Relaxed surfaces of SO3 (R3m)

Miller indices refer to the conventional cell with roughly a = 11.0 Å, c = 5.2 Å. A slab's termination, or an adsorbate's site, needn't be the most stable one. Unless it was free, the lattice is the bulk crystal's, which may come from another functional.

A (02-21) slab (27 O and 9 S atoms), relaxed in r2SCAN with the first 15 atoms held:
36
Lattice="7.3191 0 0 -1.1853 7.2225 0 0 0 24.888" pbc="T T F"
O 3.317 1.594 10.343
O 1.036 3.531 10.343
O 5.322 6.267 11.002
O 3.334 3.926 11.239
S 3.916 2.404 11.329
S 1.738 4.254 11.329
O 5.302 2.555 11.512
O 1.663 5.646 11.512
O 1.036 1.219 12.244
O 3.334 2.022 12.805
O 1.456 3.618 12.805
S 1.738 2.047 13.144
O 5.791 4.507 13.886
O 3.51 6.444 13.886
O 1.663 1.958 14.545
O 5.858 0.567 6.774
O -0.389 5.873 6.774
O 0.836 0.984 7.673
S 6.552 1.303 7.753
S 0.225 6.677 7.753
O 6.466 2.694 7.939
O 1.611 6.817 7.939
O 4.659 5.486 8.728
O 6.274 0.672 9.239
O -0.353 6.3 9.239
S 5.378 6.332 9.596
S 6.356 5.276 14.922
O 5.776 6.801 14.878
S 4.177 7.127 14.922
O 5.288 1.288 15.167
O 0.414 5.426 15.167
O 3.453 4.065 15.65
O 5.723 4.833 16.363
O 3.843 6.43 16.363
S 4.108 4.837 16.629
O 3.972 4.677 18.018

A (10-11) slab (27 O and 9 S atoms), relaxed in r2SCAN with the first 12 atoms held:
36
Lattice="6.6719 0 0 -2.6574 6.1199 0 0 0 26.2509" pbc="T T F"
O 0.838 1.278 11.387
O 3.341 2.364 12.618
O 0.838 4.006 12.618
S 0.509 0.776 12.663
O 3.764 5.738 12.901
O 1.859 0.587 13.561
O -0.202 1.939 13.561
S 2.899 1.814 13.838
S 0.509 3.382 13.838
O 1.859 2.834 14.574
O 3.742 1.351 14.864
O -0.251 3.97 14.864
O 2.248 3.427 6.781
O 4.864 0.019 8.04
S 1.903 2.901 8.039
O -1.92 4.469 8.04
O 1.141 1.739 8.258
O 3.244 2.699 8.957
O 1.184 4.051 8.957
S 4.285 3.918 9.25
S 1.887 5.491 9.25
O 3.243 4.943 9.976
O 5.109 3.451 10.291
O 1.131 6.061 10.291
O 3.476 5.298 15.955
O 1.977 0.289 17.201
O -0.522 1.928 17.201
S 3.154 4.808 17.235
O 2.396 3.652 17.497
O 4.507 4.625 18.13
O 2.447 5.977 18.13
S 5.813 1.297 18.415
S -1.125 5.849 18.415
O 0.49 0.746 19.158
O 5.047 1.875 19.442
O -0.29 5.376 19.442

A (41-50) slab (45 O and 15 S atoms), relaxed in r2SCAN with the first 27 atoms held:
60
Lattice="5.2119 0 0 1.7373 17.0433 0 0 0 26.5461" pbc="T T F"
O 4.32 3.301 11.017
O 3.967 13.518 11.179
O 2.583 6.608 11.312
O 3.967 0.948 11.425
O 3.967 11.098 11.645
O 2.046 2.524 11.691
S 3.453 2.465 11.742
O 6.058 15.656 11.92
S 3.453 12.486 12.334
O 3.783 16.628 12.256
S 5.191 16.702 12.282
O 2.046 12.5 12.41
O 6.058 9.388 13.126
O 3.967 2.562 13.288
O 4.32 12.695 13.42
O 5.704 7.035 13.533
O 3.967 0.142 13.753
O 3.783 8.61 13.799
S 5.191 8.552 13.85
O 0.846 4.699 14.028
S 3.453 1.529 14.442
O 3.783 5.672 14.365
S 5.191 5.745 14.39
O 2.046 1.544 14.519
O 2.583 15.475 15.234
O 5.704 8.649 15.396
O 4.32 1.738 15.529
O 2.274 8.161 6.801
O 1.946 5.805 7.244
S 1.461 7.329 7.589
O 5.266 7.385 7.64
O 2.247 3.455 7.738
S 1.443 4.533 8.144
O 5.247 4.516 8.206
O 4.268 14.28 8.908
O 2.089 7.429 9.094
O 3.99 11.91 9.313
O 2.07 5.01 9.575
O 2.026 13.426 9.605
S 3.434 13.416 9.637
O 4.355 9.572 9.817
O 2.071 10.529 10.121
S 3.478 10.613 10.166
S 1.639 6.413 10.288
O 5.453 6.458 10.464
O 2.296 13.114 15.629
O 5.7 6.229 15.866
S 1.76 14.613 15.98
O 5.562 14.643 15.975
O 2.748 10.786 16.073
S 5.163 7.62 16.543
O 5.669 11.675 16.513
S 1.861 11.796 16.486
O 3.754 7.622 16.58
O 2.318 14.707 17.512
O 6 7.838 17.651
O 2.411 12.279 17.947
S 1.849 13.64 18.662
O 5.654 13.601 18.737
O 2.712 13.868 19.746
